Relaxed structures from a DFT study of these cases:
- tris(tert-butoxy)(hydroxy)silane adsorbed on methylated amorphous SiO2 (a model of SiOCH), with 2.8 Si-CH3 and 1.4 OH per nm²
- the reaction O-H* + Si(OH)(OtBu)3 → O-Si(OH)(OtBu)2* + tBuOH (Si(OH)(OtBu)3 = tris(tert-butoxy)(hydroxy)silane) on methylated amorphous SiO2 (a model of SiOCH), with 2.8 Si-CH3 and 1.4 OH per nm²
- the reaction OH* + Si(OH)(OtBu)3 → C12H27O4Si* + H2O (Si(OH)(OtBu)3 = tris(tert-butoxy)(hydroxy)silane) on methylated amorphous SiO2 (a model of SiOCH), with 2.8 Si-CH3 and 1.4 OH per nm²
- the reaction Si(OH)(OtBu)3 → C12H27O4Si* + H* (by O-H scission, opening one of the surface's Si-O bonds; Si(OH)(OtBu)3 = tris(tert-butoxy)(hydroxy)silane) on methylated amorphous SiO2 (a model of SiOCH), with 2.8 Si-CH3 and 1.4 OH per nm²
- the reaction O-H* + Si(OH)(OtBu)3 → O-Si(OtBu)3* + H2O (Si(OH)(OtBu)3 = tris(tert-butoxy)(hydroxy)silane) on methylated amorphous SiO2 (a model of SiOCH), with 2.8 Si-CH3 and 1.4 OH per nm²

They can include metastable forms and reference structures, such as a clean host or a free molecule. Learned potentials proposed many of the starting structures, and made any amorphous part.

A slab (C16H48O60Si30), relaxed in r2SCAN+rVV10 with the first 34 atoms held:
154
Lattice="12.0481 0 0 -0.1842 12.0409 0 0 0 35" pbc="T T F"
H 6.495 8.504 6
H 1.397 2.37 6.221
H 5.891 4.253 6.189
H 11.44 11.547 6.236
O 0.269 11.59 6.618
O 0.771 2.226 6.933
O 8.161 3.645 7.092
H 10.634 4.226 7.212
Si 6.606 3.958 7.436
Si 6.571 8.685 7.449
Si 0.771 0.764 7.654
O 7.192 10.182 7.744
H 2.94 4.14 7.884
Si 9.444 3.98 8.027
O 5.941 2.668 8.148
O 7.549 7.546 8.092
O 5.076 8.57 8.086
O 2.237 0.405 8.21
O 6.488 5.182 8.481
O 9.145 0.083 8.704
O 11.695 0.874 8.784
O 9.067 5.368 8.81
O 3.884 10.753 8.875
O 9.703 2.679 8.951
Si 7.654 6.183 8.968
Si 7.948 10.878 9
Si 3.326 0.06 9.346
Si 10.2 1.178 9.301
Si 4.285 9.267 9.312
O 8.806 9.659 9.647
O 2.968 8.441 9.835
O 6.863 11.426 10.101
O 5.329 9.28 10.562
O 2.308 11.819 10.685
Si 2.938 4.285 9.348
O 2.96 5.882 9.486
Si 5.33 2.529 9.641
O 4.474 1.157 9.659
O 4.307 3.719 9.992
O 1.717 3.597 10.195
O 7.369 6.463 10.533
Si 2.869 7.023 10.6
O 6.554 2.702 10.685
O 10.283 1.061 10.908
Si 9.308 9.539 11.191
O 1.478 6.751 11.393
O 10.867 9.899 11.352
O 4.188 7.031 11.561
Si 1.285 3.254 11.732
O 9.04 8.054 11.745
Si 7.173 11.546 11.701
O 11.718 3.108 11.775
O 9.026 3.196 11.803
Si 5.021 8.397 11.909
Si 10.357 2.262 11.993
Si 7.524 2.571 11.963
Si 7.735 7.124 11.956
O 8.416 10.582 12.045
O 7.787 0.989 12.143
Si 2.055 0.263 12.157
O 2.017 1.891 12.244
O 0.376 11.769 12.434
O 6.467 8.003 12.501
O 1.713 4.497 12.709
Si 11.721 10.329 12.658
O 5.963 11.195 12.715
Si 1.259 6.057 12.849
O 0.826 9.193 12.861
O 4.058 9.226 12.895
O 8.065 6.043 13.097
O 2.877 11.634 13.24
O 6.855 3.147 13.316
O 10.359 1.596 13.468
O 11.806 6.113 13.48
O 2.114 7.036 13.852
O 10.754 10.384 13.948
Si 3.508 10.315 13.952
Si 1.394 8.472 14.206
Si 6.019 11.507 14.343
H 8.431 11.118 14.54
O 5.972 1.041 14.604
H 10.751 11.139 14.55
Si 8.378 6.235 14.692
Si 6.827 2.412 14.779
O 9.759 7.102 14.829
Si 11.333 6.755 14.935
O 2.421 9.522 14.873
O 4.694 10.768 14.937
Si 9.926 1.768 15.003
H 6.629 7.947 15.042
H 7.515 9.759 15.133
C 7.544 10.848 15.112
O 8.338 1.929 15.193
O 0.152 8.127 15.175
H 9.426 4.308 15.356
O 8.583 4.793 15.404
H 1.133 11.91 15.403
O 10.687 3.111 15.556
H 5.001 3.748 15.636
H 6.12 6.362 15.586
C 6.969 7.049 15.554
O 10.477 0.489 15.848
H 2.647 0.961 15.81
H 0.986 1.567 15.803
C 1.611 0.703 16.043
C 5.939 3.382 16.06
H 7.669 11.216 16.132
H 0.373 4.904 16.187
H 6.512 4.222 16.44
C 11.723 5.71 16.413
H 10.789 3.056 16.522
H 9.516 9.312 16.452
H 7.234 7.308 16.581
H 10.82 5.277 16.839
H 5.687 2.719 16.891
H 0.128 6.359 17.166
H 11.119 9.425 17.191
H 2.033 10.343 17.216
C 10.077 9.162 17.375
C 1.486 0.309 17.507
Si 10.719 0.337 17.473
H 10.035 8.099 17.626
H 3.282 11.504 17.671
C 2.246 11.207 17.845
O -0.029 11.83 17.769
H 8.416 3.471 17.945
H 7.447 9.685 17.892
O 10.489 1.861 18.027
O 9.447 11.385 18.119
H 1.056 2.325 18.176
H 2.76 1.861 18.291
C 1.735 1.505 18.415
H 7.881 1.865 18.47
C 9.497 9.985 18.511
H 10.673 4.359 18.72
C 8.41 2.769 18.782
C 8.054 9.595 18.793
H 2.131 10.923 18.893
H 8.005 8.562 19.142
C 9.831 2.423 19.199
H 1.59 1.224 19.461
H 7.865 3.222 19.613
C 10.622 3.67 19.564
H 7.63 10.241 19.564
H 11.364 10.195 19.577
C 10.346 9.855 19.77
H 11.638 3.406 19.857
H 10.383 8.81 20.083
H 9.208 0.585 20.162
C 9.848 1.441 20.362
H 10.143 4.188 20.397
H 10.864 1.085 20.548
H 9.923 10.442 20.586
H 9.492 1.944 21.263

A slab (C4H20O56Si29), relaxed in r2SCAN+rVV10 with the first 34 atoms held:
109
Lattice="12.0481 0 0 -0.1842 12.0409 0 0 0 35" pbc="T T F"
H 6.495 8.504 6
H 1.397 2.37 6.221
H 5.891 4.253 6.189
H 11.44 11.547 6.236
O 0.269 11.59 6.618
O 0.771 2.226 6.933
O 8.161 3.645 7.092
H 10.634 4.226 7.212
Si 6.606 3.958 7.436
Si 6.571 8.685 7.449
Si 0.771 0.764 7.654
O 7.192 10.182 7.744
H 2.94 4.14 7.884
Si 9.444 3.98 8.027
O 5.941 2.668 8.148
O 7.549 7.546 8.092
O 5.076 8.57 8.086
O 2.237 0.405 8.21
O 6.488 5.182 8.481
O 9.145 0.083 8.704
O 11.695 0.874 8.784
O 9.067 5.368 8.81
O 3.884 10.753 8.875
O 9.703 2.679 8.951
Si 7.654 6.183 8.968
Si 7.948 10.878 9
Si 3.326 0.06 9.346
Si 10.2 1.178 9.301
Si 4.285 9.267 9.312
O 8.806 9.659 9.647
O 2.968 8.441 9.835
O 6.863 11.426 10.101
O 5.329 9.28 10.562
O 2.308 11.819 10.685
Si 3.014 4.297 9.331
O 3.012 5.892 9.468
O 4.473 1.163 9.663
Si 5.367 2.514 9.669
O 4.383 3.744 9.991
O 1.801 3.597 10.151
O 7.308 6.464 10.516
Si 2.85 7.023 10.579
O 6.538 2.627 10.805
O 10.324 1.086 10.904
Si 9.201 9.483 11.213
O 1.408 6.792 11.289
O 11.728 3.256 11.547
O 10.678 10.034 11.478
O 4.135 7.032 11.583
Si 1.299 3.315 11.668
O 9.02 7.97 11.72
Si 7.09 11.467 11.715
Si 10.467 2.329 11.932
O 9.041 3.152 11.876
Si 4.969 8.4 11.918
Si 7.576 2.413 12.036
Si 7.676 7.092 11.952
Si 2.008 0.295 12.132
O 7.929 0.847 12.065
O 8.177 10.355 12.098
O 1.968 1.929 12.217
O 0.319 11.831 12.34
O 6.409 7.964 12.517
O 1.687 4.575 12.644
O 5.86 11.264 12.742
Si 1.158 6.122 12.752
Si 11.434 10.604 12.784
O 3.973 9.247 12.866
O 8.006 5.966 13.036
O 0.267 9.351 13.289
O 2.737 11.619 13.264
O 10.763 1.807 13.42
O 11.699 6.127 13.357
O 7.061 2.764 13.533
H 9.207 3.888 13.75
O 1.932 7.173 13.739
O 10.414 11.24 13.894
Si 3.354 10.279 13.956
Si 1.133 8.476 14.347
Si 5.962 11.249 14.408
Si 10.304 0.697 14.506
O 9.154 4.275 14.633
Si 8.499 5.774 14.579
H 7.081 9.126 14.679
H 8.279 10.408 14.749
O 8.765 1.026 14.833
O 6.215 0.732 14.921
Si 7.363 1.874 14.906
Si 11.304 6.475 14.94
O 2.257 9.505 14.879
O 4.53 10.71 14.949
O 9.714 6.802 14.962
C 7.272 10.134 15.049
H 6.222 5.489 15.426
O 0.064 7.849 15.386
C 7.096 6.068 15.725
H 6.825 7.126 15.693
H 11.408 4.164 15.773
O 11.119 0.878 15.893
H 11.959 0.43 15.999
H 0.887 5.033 16.023
C 11.846 5.12 16.057
H 7.22 10.116 16.141
C 7.208 2.779 16.491
H 6.296 3.375 16.52
H 8.062 3.416 16.702
H 7.344 5.822 16.757
H 11.568 5.337 17.09
H 7.131 2.024 17.276

A slab (C12H38O59Si30), relaxed in r2SCAN+rVV10 with the first 34 atoms held:
139
Lattice="12.0481 0 0 -0.1842 12.0409 0 0 0 35" pbc="T T F"
H 6.495 8.504 6
H 1.397 2.37 6.221
H 5.891 4.253 6.189
H 11.44 11.547 6.236
O 0.269 11.59 6.618
O 0.771 2.226 6.933
O 8.161 3.645 7.092
H 10.634 4.226 7.212
Si 6.606 3.958 7.436
Si 6.571 8.685 7.449
Si 0.771 0.764 7.654
O 7.192 10.182 7.744
H 2.94 4.14 7.884
Si 9.444 3.98 8.027
O 5.941 2.668 8.148
O 7.549 7.546 8.092
O 5.076 8.57 8.086
O 2.237 0.405 8.21
O 6.488 5.182 8.481
O 9.145 0.083 8.704
O 11.695 0.874 8.784
O 9.067 5.368 8.81
O 3.884 10.753 8.875
O 9.703 2.679 8.951
Si 7.654 6.183 8.968
Si 7.948 10.878 9
Si 3.326 0.06 9.346
Si 10.2 1.178 9.301
Si 4.285 9.267 9.312
O 8.806 9.659 9.647
O 2.968 8.441 9.835
O 6.863 11.426 10.101
O 5.329 9.28 10.562
O 2.308 11.819 10.685
Si 3.011 4.298 9.333
O 2.998 5.893 9.473
O 4.473 1.164 9.662
Si 5.366 2.515 9.668
O 4.381 3.745 9.99
O 1.798 3.603 10.159
O 7.309 6.464 10.517
Si 2.848 7.025 10.584
O 6.546 2.625 10.795
O 10.325 1.087 10.907
Si 9.212 9.479 11.207
O 1.409 6.804 11.307
O 10.695 10.025 11.454
O 11.73 3.25 11.562
O 4.139 7.026 11.579
Si 1.3 3.317 11.677
O 9.023 7.968 11.719
Si 7.1 11.46 11.712
Si 10.471 2.322 11.949
O 9.046 3.147 11.885
Si 4.967 8.4 11.915
Si 7.579 2.411 12.029
Si 7.676 7.094 11.952
Si 2.014 0.3 12.135
O 7.929 0.843 12.071
O 8.192 10.354 12.092
O 1.982 1.934 12.217
O 0.318 11.848 12.335
O 6.408 7.968 12.516
O 1.674 4.582 12.654
O 5.871 11.236 12.732
Si 1.148 6.128 12.765
O 3.953 9.241 12.848
Si 11.425 10.623 12.764
O 8.003 5.969 13.039
O 0.268 9.378 13.286
O 2.75 11.621 13.258
O 10.765 1.815 13.446
O 11.688 6.147 13.373
O 7.046 2.766 13.516
H 9.207 3.893 13.808
O 1.912 7.176 13.765
O 10.357 11.248 13.829
Si 3.359 10.279 13.947
Si 1.13 8.501 14.34
Si 5.984 11.217 14.396
Si 10.296 0.686 14.509
Si 8.481 5.8 14.589
O 9.132 4.301 14.681
H 7.129 9.112 14.665
H 8.314 10.404 14.76
O 6.219 0.703 14.9
O 8.761 1.068 14.856
Si 7.332 1.878 14.89
Si 11.284 6.515 14.947
O 2.266 9.507 14.876
O 4.558 10.666 14.928
O 9.695 6.837 14.959
C 7.304 10.121 15.044
H 6.201 5.538 15.443
O 0.029 7.914 15.385
C 7.077 6.122 15.727
H 6.809 7.179 15.672
O 11.176 0.755 15.849
H 11.453 4.212 15.786
H 0.871 5.15 16.132
C 11.827 5.187 16.095
H 7.243 10.094 16.135
H 6.063 3.346 16.327
C 7.022 2.833 16.423
H 11.194 9.666 16.368
H 7.792 3.557 16.664
H 7.325 5.899 16.765
O 10.759 10.351 16.885
H 3.746 0.066 17.046
H 11.472 5.387 17.108
O 0.985 11.822 17.148
Si 11.419 11.825 17.103
H 6.931 2.124 17.246
H 3.201 10.384 17.16
H 8.629 0.18 17.254
H 9.744 2.462 17.512
C 3.231 11.316 17.72
C 8.651 0.051 18.338
C 1.862 11.639 18.292
H 2.431 1.712 18.431
O 11.052 0.371 18.503
H 3.96 11.217 18.527
C 9.698 2.335 18.595
H 1.292 9.571 18.555
H 8.6 11.031 18.553
H 7.687 0.37 18.74
C 9.782 0.859 18.963
H 8.769 2.776 18.961
H 10.538 2.872 19.04
C 2.094 0.902 19.08
C 1.362 10.483 19.152
H 1.11 1.152 19.475
H 0.381 10.704 19.574
H 2.796 0.811 19.912
H 2.058 10.303 19.973
C 9.791 0.679 20.475
H 9.7 11.663 20.727
H 8.868 1.063 20.913
H 10.634 1.216 20.912

A slab (C12H38O59Si30), relaxed in r2SCAN+rVV10 with the first 34 atoms held:
139
Lattice="12.0481 0 0 -0.1842 12.0409 0 0 0 35" pbc="T T F"
H 6.495 8.504 6
H 1.397 2.37 6.221
H 5.891 4.253 6.189
H 11.44 11.547 6.236
O 0.269 11.59 6.618
O 0.771 2.226 6.933
O 8.161 3.645 7.092
H 10.634 4.226 7.212
Si 6.606 3.958 7.436
Si 6.571 8.685 7.449
Si 0.771 0.764 7.654
O 7.192 10.182 7.744
H 2.94 4.14 7.884
Si 9.444 3.98 8.027
O 5.941 2.668 8.148
O 7.549 7.546 8.092
O 5.076 8.57 8.086
O 2.237 0.405 8.21
O 6.488 5.182 8.481
O 9.145 0.083 8.704
O 11.695 0.874 8.784
O 9.067 5.368 8.81
O 3.884 10.753 8.875
O 9.703 2.679 8.951
Si 7.654 6.183 8.968
Si 7.948 10.878 9
Si 3.326 0.06 9.346
Si 10.2 1.178 9.301
Si 4.285 9.267 9.312
O 8.806 9.659 9.647
O 2.968 8.441 9.835
O 6.863 11.426 10.101
O 5.329 9.28 10.562
O 2.308 11.819 10.685
Si 3.008 4.298 9.331
O 3.003 5.893 9.463
O 4.473 1.164 9.663
Si 5.364 2.518 9.669
O 4.378 3.747 9.988
O 1.796 3.601 10.155
O 7.308 6.466 10.516
Si 2.85 7.022 10.577
O 6.531 2.639 10.809
O 10.325 1.089 10.903
Si 9.208 9.483 11.212
O 1.412 6.795 11.295
O 10.689 10.024 11.476
O 11.727 3.259 11.553
O 4.142 7.023 11.573
Si 1.299 3.316 11.674
O 9.022 7.97 11.721
Si 7.096 11.468 11.714
Si 10.464 2.332 11.932
O 9.037 3.158 11.877
Si 4.973 8.391 11.911
O 7.927 0.853 12.047
Si 7.572 2.417 12.036
Si 7.679 7.091 11.952
Si 2.008 0.297 12.133
O 8.185 10.357 12.096
O 1.974 1.93 12.214
O 0.32 11.832 12.34
O 6.411 7.964 12.518
O 1.69 4.578 12.648
Si 1.16 6.124 12.757
Si 11.438 10.602 12.785
O 5.872 11.264 12.75
O 3.971 9.235 12.856
O 8.004 5.961 13.033
O 0.286 9.355 13.285
O 2.744 11.615 13.26
O 10.75 1.808 13.417
O 11.697 6.134 13.351
O 7.055 2.752 13.539
H 9.217 3.884 13.739
O 1.934 7.174 13.746
Si 3.364 10.272 13.938
O 10.399 11.229 13.874
Si 1.127 8.474 14.352
Si 5.971 11.247 14.416
Si 10.295 0.683 14.487
O 9.159 4.267 14.625
Si 8.497 5.763 14.575
H 8.28 10.369 14.727
O 8.734 0.959 14.775
H 7.048 9.115 14.755
O 6.195 0.73 14.942
Si 7.369 1.85 14.901
Si 11.298 6.473 14.935
O 2.269 9.503 14.882
O 4.536 10.693 14.941
O 9.706 6.797 14.96
H 3.698 2.078 15.058
C 7.276 10.134 15.07
H 6.218 5.46 15.416
O 0.056 7.847 15.384
H 2.827 3.565 15.466
H 11.5 4.138 15.716
C 7.089 6.042 15.722
H 6.811 7.097 15.699
O 11.099 0.885 15.846
C 3.445 2.761 15.87
C 11.854 5.116 16.041
H 0.899 5.1 16.052
H 1.349 10.755 16.127
H 7.259 10.168 16.162
H 4.367 3.191 16.263
O 1.466 1.583 16.35
C 7.337 2.737 16.508
H 6.55 3.485 16.57
O 0.528 11.014 16.558
H 3.72 0.148 16.653
H 8.292 3.213 16.718
Si 0.324 0.536 16.793
H 7.34 5.789 16.753
C 2.691 2.028 16.97
H 11.522 5.283 17.069
H 7.141 1.984 17.276
C 3.481 0.826 17.472
H 10.189 10.676 17.598
H 9.385 0.091 17.839
H 1.748 3.801 17.762
H 4.423 1.155 17.918
C 2.348 2.965 18.121
H 2.916 0.285 18.236
O 11.945 0.768 18.337
C 9.786 11.363 18.347
H 3.262 3.359 18.57
H 1.778 2.436 18.886
H 9.121 10.795 19.001
H 0.156 10.276 19.07
C 10.904 11.996 19.172
H 9.929 1.689 19.716
C 11.764 10.924 19.829
C 10.51 0.907 20.208
H 0.518 11.39 20.403
H 11.163 10.313 20.506
H 11.315 1.379 20.773
H 9.862 0.371 20.903

A slab (C4H20O56Si29), relaxed in r2SCAN+rVV10 with the first 34 atoms held:
109
Lattice="12.0481 0 0 -0.1842 12.0409 0 0 0 35" pbc="T T F"
H 6.495 8.504 6
H 1.397 2.37 6.221
H 5.891 4.253 6.189
H 11.44 11.547 6.236
O 0.269 11.59 6.618
O 0.771 2.226 6.933
O 8.161 3.645 7.092
H 10.634 4.226 7.212
Si 6.606 3.958 7.436
Si 6.571 8.685 7.449
Si 0.771 0.764 7.654
O 7.192 10.182 7.744
H 2.94 4.14 7.884
Si 9.444 3.98 8.027
O 5.941 2.668 8.148
O 7.549 7.546 8.092
O 5.076 8.57 8.086
O 2.237 0.405 8.21
O 6.488 5.182 8.481
O 9.145 0.083 8.704
O 11.695 0.874 8.784
O 9.067 5.368 8.81
O 3.884 10.753 8.875
O 9.703 2.679 8.951
Si 7.654 6.183 8.968
Si 7.948 10.878 9
Si 3.326 0.06 9.346
Si 10.2 1.178 9.301
Si 4.285 9.267 9.312
O 8.806 9.659 9.647
O 2.968 8.441 9.835
O 6.863 11.426 10.101
O 5.329 9.28 10.562
O 2.308 11.819 10.685
Si 3.013 4.297 9.332
O 3.008 5.892 9.471
O 4.473 1.164 9.663
Si 5.367 2.515 9.67
O 4.382 3.745 9.99
O 1.8 3.596 10.151
O 7.306 6.467 10.516
Si 2.849 7.024 10.582
O 6.538 2.631 10.809
O 10.325 1.084 10.903
Si 9.203 9.481 11.212
O 1.409 6.794 11.296
O 10.683 10.028 11.473
O 11.729 3.253 11.552
O 4.136 7.033 11.583
Si 1.301 3.314 11.669
O 9.018 7.969 11.721
Si 7.093 11.467 11.715
Si 10.469 2.324 11.934
O 9.044 3.151 11.876
Si 4.968 8.403 11.919
Si 7.578 2.414 12.038
Si 7.672 7.094 11.952
Si 2.009 0.295 12.132
O 7.93 0.848 12.061
O 8.183 10.357 12.097
O 1.971 1.928 12.217
O 0.318 11.832 12.334
O 6.408 7.97 12.518
O 1.691 4.574 12.644
O 5.865 11.262 12.744
Si 1.161 6.12 12.759
Si 11.441 10.598 12.777
O 3.972 9.249 12.866
O 7.995 5.964 13.035
O 0.286 9.349 13.272
O 2.735 11.62 13.265
O 10.763 1.797 13.419
O 11.703 6.122 13.364
O 7.071 2.762 13.539
H 9.215 3.895 13.732
O 1.937 7.169 13.747
O 10.422 11.227 13.891
Si 3.354 10.28 13.957
Si 1.137 8.477 14.345
Si 5.963 11.249 14.411
Si 10.307 0.682 14.503
O 9.177 4.282 14.616
Si 8.502 5.772 14.573
H 7.033 9.113 14.748
H 8.271 10.36 14.701
O 8.764 1 14.827
O 6.214 0.733 14.925
Si 7.373 1.864 14.907
Si 11.298 6.485 14.941
O 2.259 9.506 14.881
O 4.529 10.713 14.949
O 9.708 6.814 14.951
C 7.27 10.132 15.056
H 6.235 5.457 15.442
O 0.058 7.861 15.378
C 7.108 6.042 15.736
H 6.827 7.097 15.723
H 11.406 4.182 15.804
O 11.116 0.865 15.892
H 11.985 0.472 15.978
H 0.869 5.07 16.083
C 11.827 5.146 16.083
H 7.264 10.17 16.148
C 7.251 2.764 16.498
H 6.328 3.339 16.567
H 8.099 3.417 16.679
H 7.373 5.784 16.761
H 11.518 5.378 17.105
H 7.223 2.002 17.282

A slab (C16H46O59Si30), relaxed in r2SCAN+rVV10 with the first 34 atoms held:
151
Lattice="12.0481 0 0 -0.1842 12.0409 0 0 0 35" pbc="T T F"
H 6.495 8.504 6
H 1.397 2.37 6.221
H 5.891 4.253 6.189
H 11.44 11.547 6.236
O 0.269 11.59 6.618
O 0.771 2.226 6.933
O 8.161 3.645 7.092
H 10.634 4.226 7.212
Si 6.606 3.958 7.436
Si 6.571 8.685 7.449
Si 0.771 0.764 7.654
O 7.192 10.182 7.744
H 2.94 4.14 7.884
Si 9.444 3.98 8.027
O 5.941 2.668 8.148
O 7.549 7.546 8.092
O 5.076 8.57 8.086
O 2.237 0.405 8.21
O 6.488 5.182 8.481
O 9.145 0.083 8.704
O 11.695 0.874 8.784
O 9.067 5.368 8.81
O 3.884 10.753 8.875
O 9.703 2.679 8.951
Si 7.654 6.183 8.968
Si 7.948 10.878 9
Si 3.326 0.06 9.346
Si 10.2 1.178 9.301
Si 4.285 9.267 9.312
O 8.806 9.659 9.647
O 2.968 8.441 9.835
O 6.863 11.426 10.101
O 5.329 9.28 10.562
O 2.308 11.819 10.685
Si 3.014 4.295 9.33
O 3.016 5.892 9.453
O 4.474 1.162 9.661
Si 5.367 2.513 9.669
O 4.381 3.741 9.992
O 1.798 3.605 10.154
O 7.313 6.458 10.518
Si 2.849 7.018 10.567
O 6.541 2.623 10.804
O 10.319 1.088 10.908
Si 9.192 9.489 11.219
O 1.401 6.788 11.264
O 10.653 10.068 11.505
O 11.724 3.245 11.551
O 4.135 7.018 11.57
Si 1.295 3.315 11.669
O 9.02 7.971 11.722
Si 7.08 11.466 11.712
Si 10.464 2.321 11.949
O 9.037 3.145 11.898
Si 4.968 8.387 11.907
Si 7.57 2.405 12.042
Si 7.68 7.085 11.953
Si 2.007 0.299 12.131
O 7.928 0.84 12.068
O 8.15 10.341 12.103
O 1.979 1.935 12.216
O 0.312 11.854 12.344
O 6.405 7.95 12.511
O 1.666 4.581 12.644
Si 1.136 6.129 12.727
O 5.837 11.271 12.725
O 3.969 9.235 12.847
Si 11.418 10.64 12.808
O 8.008 5.961 13.041
O 2.743 11.612 13.25
O 11.667 6.159 13.31
O 0.259 9.378 13.284
O 10.764 1.821 13.447
O 7.034 2.748 13.533
O 1.908 7.176 13.718
H 9.197 3.869 13.788
Si 3.351 10.267 13.934
O 10.416 11.274 13.934
Si 1.12 8.486 14.326
H 7.204 9.15 14.412
Si 5.956 11.221 14.387
Si 10.301 0.729 14.552
Si 8.49 5.774 14.588
O 9.14 4.274 14.663
O 8.743 1.037 14.838
O 6.205 0.692 14.928
Si 7.329 1.858 14.908
Si 11.297 6.493 14.9
O 2.264 9.488 14.856
O 4.529 10.676 14.935
O 9.707 6.802 14.965
C 7.249 10.07 14.994
H 8.267 10.45 14.952
O 0.046 7.865 15.364
H 6.23 5.471 15.488
H 1.539 0.165 15.728
C 7.094 6.088 15.738
H 6.796 7.136 15.657
H 11.418 4.19 15.781
O 11.152 0.944 15.902
H 0.933 5.027 15.852
C 11.902 5.144 15.988
H 7.007 9.827 16.03
H 3.173 0.008 16.392
C 7.102 2.775 16.473
H 6.106 3.22 16.512
C 2.17 0.389 16.589
H 7.849 3.54 16.639
H 2.224 1.474 16.696
H 7.369 5.9 16.778
H 0.412 10.136 16.919
H 11.736 5.409 17.033
H 8.744 8.993 17.075
H 7.176 2.043 17.281
H 2.081 9.803 17.399
Si 10.98 0.58 17.492
O 9.91 11.262 17.456
H 9.772 4.233 17.67
C 1.165 10.317 17.689
H 7.322 11.112 17.694
C 1.422 11.807 17.858
H 0.212 3.363 17.952
H 10.231 8.7 17.972
C 9.212 9.083 18.055
O 0.371 0.427 18.206
O 10.176 1.733 18.294
C 9.24 10.537 18.509
H 0.804 9.886 18.625
C 9.615 3.997 18.723
C 7.839 11.121 18.653
H 8.662 8.468 18.77
H 8.57 3.72 18.864
H 3.311 11.552 18.871
C 2.541 0.014 19.034
H 8.087 0.115 18.995
C 11.99 3.246 19.001
C 10.525 2.849 19.143
H 2.726 1.082 19.153
H 9.824 4.888 19.319
H 0.595 2.496 19.44
H 7.252 10.548 19.374
H 0.11 4.2 19.506
H 11.009 10.276 19.734
C 9.993 10.657 19.829
H 1.91 11.675 19.954
H 10.039 11.696 20.157
C 10.232 2.441 20.581
H 9.478 10.08 20.6
H 9.199 2.102 20.678
H 10.9 1.637 20.891
H 10.384 3.288 21.253

A slab (C16H46O59Si30), relaxed in r2SCAN+rVV10 with the first 34 atoms held:
151
Lattice="12.0481 0 0 -0.1842 12.0409 0 0 0 35" pbc="T T F"
H 6.495 8.504 6
H 1.397 2.37 6.221
H 5.891 4.253 6.189
H 11.44 11.547 6.236
O 0.269 11.59 6.618
O 0.771 2.226 6.933
O 8.161 3.645 7.092
H 10.634 4.226 7.212
Si 6.606 3.958 7.436
Si 6.571 8.685 7.449
Si 0.771 0.764 7.654
O 7.192 10.182 7.744
H 2.94 4.14 7.884
Si 9.444 3.98 8.027
O 5.941 2.668 8.148
O 7.549 7.546 8.092
O 5.076 8.57 8.086
O 2.237 0.405 8.21
O 6.488 5.182 8.481
O 9.145 0.083 8.704
O 11.695 0.874 8.784
O 9.067 5.368 8.81
O 3.884 10.753 8.875
O 9.703 2.679 8.951
Si 7.654 6.183 8.968
Si 7.948 10.878 9
Si 3.326 0.06 9.346
Si 10.2 1.178 9.301
Si 4.285 9.267 9.312
O 8.806 9.659 9.647
O 2.968 8.441 9.835
O 6.863 11.426 10.101
O 5.329 9.28 10.562
O 2.308 11.819 10.685
Si 3.014 4.296 9.329
O 3.027 5.892 9.45
O 4.474 1.162 9.662
Si 5.365 2.514 9.666
O 4.379 3.741 9.992
O 1.798 3.605 10.152
O 7.32 6.461 10.521
Si 2.858 7.017 10.566
O 6.542 2.634 10.794
O 10.324 1.088 10.906
Si 9.201 9.493 11.217
O 1.409 6.776 11.258
O 10.667 10.064 11.502
O 11.733 3.246 11.557
O 4.142 7.023 11.571
Si 1.304 3.311 11.67
O 9.029 7.977 11.722
Si 7.084 11.469 11.714
Si 10.465 2.327 11.939
O 9.039 3.154 11.875
Si 4.975 8.39 11.913
Si 7.572 2.417 12.027
Si 7.689 7.092 11.956
Si 2.011 0.292 12.134
O 7.922 0.851 12.055
O 8.165 10.352 12.1
O 1.984 1.928 12.215
O 0.318 11.846 12.359
O 6.415 7.959 12.515
O 1.691 4.574 12.643
Si 1.155 6.122 12.725
O 5.852 11.268 12.74
Si 11.42 10.632 12.814
O 3.983 9.226 12.871
O 8.026 5.975 13.048
O 2.754 11.597 13.24
O 11.69 6.132 13.316
O 0.245 9.368 13.312
O 10.743 1.822 13.436
O 7.036 2.772 13.515
H 9.201 3.872 13.733
O 1.928 7.183 13.7
Si 3.357 10.263 13.95
O 10.403 11.269 13.924
Si 1.13 8.474 14.335
Si 5.945 11.26 14.405
Si 10.266 0.725 14.528
O 9.162 4.253 14.621
Si 8.517 5.755 14.588
H 8.264 10.395 14.698
O 8.701 0.999 14.793
H 7.033 9.141 14.783
O 6.151 0.751 14.909
Si 7.32 1.875 14.885
Si 11.332 6.442 14.913
O 2.259 9.493 14.874
O 9.744 6.762 14.993
O 4.525 10.697 14.951
C 7.267 10.169 15.064
H 1.589 0.561 15.306
H 2.96 1.676 15.33
H 6.231 5.514 15.443
O 0.086 7.812 15.373
H 1.305 2.302 15.459
C 1.969 1.484 15.746
H 0.946 4.863 15.687
C 7.126 6.057 15.747
H 6.888 7.123 15.748
O 11.092 0.931 15.877
H 11.374 4.164 15.893
C 11.96 5.079 15.975
H 7.265 10.235 16.155
C 7.198 2.78 16.469
H 6.312 3.414 16.512
H 10.494 9.954 16.557
H 8.085 3.374 16.658
H 7.38 5.776 16.77
H -0.07 5.387 17.022
H 0.084 10.41 17.072
H 4.01 0.401 17.233
H 2.472 11.31 17.194
C 2.069 1.349 17.258
H 7.112 2.026 17.256
C 11.2 9.936 17.39
Si 11.269 1.11 17.485
H 3.54 2.906 17.503
C 3.009 0.209 17.623
H 1.865 3.47 17.617
H 11.42 8.893 17.618
O 0.792 1.016 17.848
O 10.56 2.524 17.862
C 2.544 2.657 17.875
H 10.06 5.022 18.102
H 8.601 10.004 18.192
O 10.286 12 18.294
H 8.55 4.202 18.534
C 10.621 10.633 18.61
H 3.065 0.099 18.708
C 9.561 4.431 18.871
H 2.59 2.572 18.962
C 9.309 9.981 19.022
C 10.336 3.148 19.15
H 0.205 4.148 19.172
H 9.471 8.941 19.31
H 8.608 1.909 19.531
H 0.488 11.127 19.48
C 11.675 3.469 19.8
H 9.489 5.03 19.78
C 11.611 10.628 19.768
H 0.212 2.56 19.95
H 8.87 10.516 19.866
C 9.507 2.239 20.052
H 11.842 9.603 20.064
H 10.069 1.355 20.35
H 11.186 11.147 20.629
H 11.516 3.943 20.77
H 9.212 2.787 20.949
